Relaxed surfaces of NbHf2AcN4 (R-3m)

Miller indices refer to the conventional cell with roughly a = 3.3 Å, c = 34.0 Å. A slab's termination, or an adsorbate's site, needn't be the most stable one. Unless it was free, the lattice is the bulk crystal's, which may come from another functional.

A (01-18) slab (5 Ac, 10 Hf, 20 N and 5 Nb atoms), relaxed in r2SCAN with the first 8 atoms held:
40
Lattice="3.2676 0 0 0 13.6215 0 0 0 25.8584" pbc="T T F"
N 0 13.549 12.612
Hf 1.634 12.09 12.774
Ac 1.634 2.108 12.929
Nb 1.634 8.918 12.929
N 0 10.509 12.855
N 0 7.328 13.004
Hf 1.634 5.746 13.085
N 0 4.287 13.247
N 0 2.908 7.872
Ac 1.634 5.283 7.872
Hf 1.634 1.568 8.149
N 0 10.416 8.223
N 0 13.469 8.249
N 0 7.438 8.487
Hf 1.634 8.905 8.55
Nb 1.634 11.881 8.515
N 1.634 1.514 10.226
Hf 0 0.049 10.473
Ac 0 3.713 10.475
Nb 0 10.533 10.541
N 1.634 12.112 10.585
Hf 0 7.22 10.678
N 1.634 8.872 10.655
N 1.634 5.843 10.825
N 1.634 11.993 15.034
N 1.634 8.965 15.203
Hf 0 10.617 15.181
N 1.634 5.724 15.274
Nb 0 7.304 15.317
Ac 0 0.502 15.383
Hf 0 4.166 15.385
N 1.634 2.701 15.633
Nb 1.634 5.956 17.343
Hf 1.634 8.931 17.308
N 0 10.399 17.372
N 0 4.368 17.61
N 0 7.421 17.635
Hf 1.634 2.647 17.71
N 0 1.308 17.987
Ac 1.634 12.554 17.987

A (0001) slab (2 Ac, 4 Hf, 8 N and 2 Nb atoms), relaxed in r2SCAN with the first 6 atoms held:
16
Lattice="3.2676 0 0 0 5.6596 0 0 0 27.1402" pbc="T T F"
N 0 0 12.287
N 1.634 2.83 12.287
Nb 1.634 0.943 13.57
Nb 0 3.773 13.57
N 0 1.887 14.853
N 1.634 4.716 14.853
Ac 0 5.429 8.181
N 1.634 0.876 9.831
N 0 3.822 9.953
Hf 0 1.918 10.92
Hf 1.634 4.684 11.128
Hf 1.634 2.862 16.012
Hf 0 5.628 16.221
N 0 3.724 17.188
N 1.634 1.01 17.31
Ac 0 2.117 18.959

A (01-15) slab (4 Ac, 8 Hf, 16 N and 4 Nb atoms), relaxed in r2SCAN with the first 11 atoms held:
32
Lattice="3.2676 0 0 1.6338 12.2818 0 0 0 26.1448" pbc="T T F"
N 3.268 9.482 11.441
Nb 1.634 7.935 11.819
N 3.268 6.388 12.198
Hf 1.634 4.852 12.58
N 3.268 3.451 13.019
Ac 1.634 1.251 13.126
N 1.634 11.333 13.232
Hf 3.268 9.932 13.671
N 1.634 8.395 14.054
Nb 3.268 6.848 14.432
N 1.634 5.302 14.81
Ac 1.634 2.325 6.679
N 3.268 0.728 7.714
Hf 3.268 11.792 8.527
N 1.634 10.288 8.956
N 1.634 7.338 9.532
Nb 3.268 8.813 9.522
Ac 3.268 2.418 10.122
Hf 3.268 5.956 10.099
N 1.634 0.113 10.507
N 1.634 4.53 10.451
Hf 1.634 11.021 11.111
Hf 3.267 3.747 15.143
N 1.634 2.347 15.649
N 3.268 10.252 15.883
Hf 1.634 8.774 16.124
Ac 3.267 0.074 16.196
Nb 1.633 5.93 16.733
N 3.267 7.409 16.731
N 3.267 4.479 17.26
Hf 1.634 2.803 17.717
N 3.267 1.632 18.071

A (0 1 -1 11) slab (10 Ac, 20 Hf, 40 N and 10 Nb atoms), relaxed in r2SCAN with the first 30 atoms held:
80
Lattice="6.5352 0 0 1.6338 15.3708 0 0 0 26.2388" pbc="T T F"
N 1.634 3.582 11.202
N 4.901 3.582 11.202
Hf 3.268 5.157 11.364
Hf 6.535 5.157 11.364
N 1.634 6.624 11.428
N 4.901 6.624 11.428
Ac 3.268 8.729 12.076
Ac 6.535 8.729 12.076
N 1.634 10.835 12.723
N 4.901 10.835 12.723
Hf 3.268 12.301 12.787
Hf 6.535 12.301 12.787
N 1.634 13.876 12.949
N 4.901 13.876 12.949
Nb 1.634 0.089 13.119
Nb 4.901 0.089 13.119
N 3.268 1.672 13.289
N 6.535 1.672 13.289
Hf 1.634 3.247 13.452
Hf 4.901 3.247 13.452
N 3.268 4.714 13.516
N 6.535 4.714 13.516
Ac 1.634 6.819 14.163
Ac 4.901 6.819 14.163
N 3.268 8.924 14.811
N 6.535 8.924 14.811
Hf 1.634 10.391 14.874
Hf 4.901 10.391 14.874
N 3.268 11.966 15.037
N 6.535 11.966 15.037
Ac 6.48 13.357 7.363
N 6.56 2.226 8.629
N 4.938 14.721 8.577
N 8.082 14.668 8.552
Hf 1.595 0.662 8.773
N 3.202 2.338 8.8
Hf 4.874 0.888 8.87
Nb 1.491 3.675 9.148
N 6.55 5.333 9.137
Nb 5.016 3.726 9.164
N 3.276 5.34 9.207
N 3.267 8.387 9.339
N 6.54 8.388 9.331
Hf 1.643 7.009 9.376
Hf 4.894 7.011 9.376
Ac 1.625 10.593 9.64
Ac 4.897 10.613 9.674
N 3.258 12.702 10.645
N 6.524 12.723 10.564
Hf 1.633 14.08 10.618
Hf 4.883 14.117 10.695
N 1.564 0.348 10.855
N 4.933 0.416 10.922
Nb 6.586 2.065 10.945
Nb 3.17 1.932 11.116
Nb 4.999 13.616 15.123
Nb 1.583 13.483 15.293
N 3.236 15.133 15.317
N 6.604 15.201 15.384
Hf 3.286 1.431 15.544
Hf 6.536 1.468 15.621
N 4.911 2.846 15.594
N 1.645 2.825 15.675
Ac 3.272 4.936 16.565
Ac 6.544 4.956 16.599
N 1.629 7.16 16.908
N 4.902 7.161 16.9
Hf 3.275 8.537 16.863
Hf 6.526 8.539 16.863
N 4.893 10.209 17.032
N 1.619 10.215 17.102
Nb 3.153 11.822 17.075
Nb 6.678 11.873 17.091
N 4.967 13.211 17.438
Hf 3.295 14.66 17.369
Hf 6.574 14.887 17.466
N 1.609 13.322 17.609
N 3.231 0.827 17.662
N 6.622 0.88 17.687
Ac 1.689 2.191 18.876

A (01-12) slab (8 Ac, 16 Hf, 32 N and 8 Nb atoms), relaxed in r2SCAN with the first 20 atoms held:
64
Lattice="6.5352 0 0 0 11.496 0 0 0 26.9658" pbc="T T F"
Hf 0 1.901 12.041
Hf 3.268 1.901 12.041
Hf 1.634 8.202 12.133
Hf 4.901 8.202 12.133
N 1.634 0.491 12.763
N 4.901 0.491 12.763
N 0 6.938 12.879
N 3.268 6.938 12.879
Ac 1.634 4.819 13.483
Ac 4.901 4.819 13.483
Nb 0 10.567 13.483
Nb 3.268 10.567 13.483
N 0 2.701 14.087
N 3.268 2.701 14.087
N 1.634 9.147 14.203
N 4.901 9.147 14.203
Hf 1.634 1.436 14.833
Hf 4.901 1.436 14.833
Hf 0 7.738 14.925
Hf 3.268 7.738 14.925
Ac 1.421 3.721 6.734
Nb 0.072 11.229 8.338
N 3.125 3.369 8.391
N 0.035 3.542 8.521
N 1.553 10.026 8.713
N 5.052 10.068 8.734
Hf 4.861 2.443 9.244
Hf 3.285 8.919 9.438
Hf 1.671 2.214 9.451
Hf 0.011 8.612 9.555
N 6.472 1.031 10.024
N 1.697 7.443 10.017
N 4.857 7.427 9.997
N 3.304 0.917 10.105
Ac 3.255 5.407 10.241
Ac 0 5.293 10.4
Nb 1.482 11.031 10.748
Nb 5.061 11.069 10.744
N 4.883 3.221 11.192
N 1.641 3.209 11.277
N 6.524 9.535 11.44
N 3.277 9.647 11.386
N 3.256 0.104 15.525
N 0.01 11.487 15.58
N 4.908 6.43 15.689
N 1.615 6.417 15.773
Nb 1.793 10.066 16.222
Nb 4.75 10.104 16.218
Ac 3.268 4.346 16.566
Ac 6.522 4.231 16.724
N 4.965 2.196 16.949
N 3.205 8.607 16.941
N 0.036 8.722 16.86
N 1.589 2.211 16.969
Hf 3.278 1.027 17.411
Hf 0.017 0.72 17.528
Hf 4.939 7.424 17.514
Hf 1.593 7.196 17.722
N 1.784 11.066 18.231
N 4.821 11.109 18.253
N 3.302 6.097 18.445
N 6.392 6.27 18.574
Nb 3.339 9.905 18.628
Ac 4.689 5.918 20.232
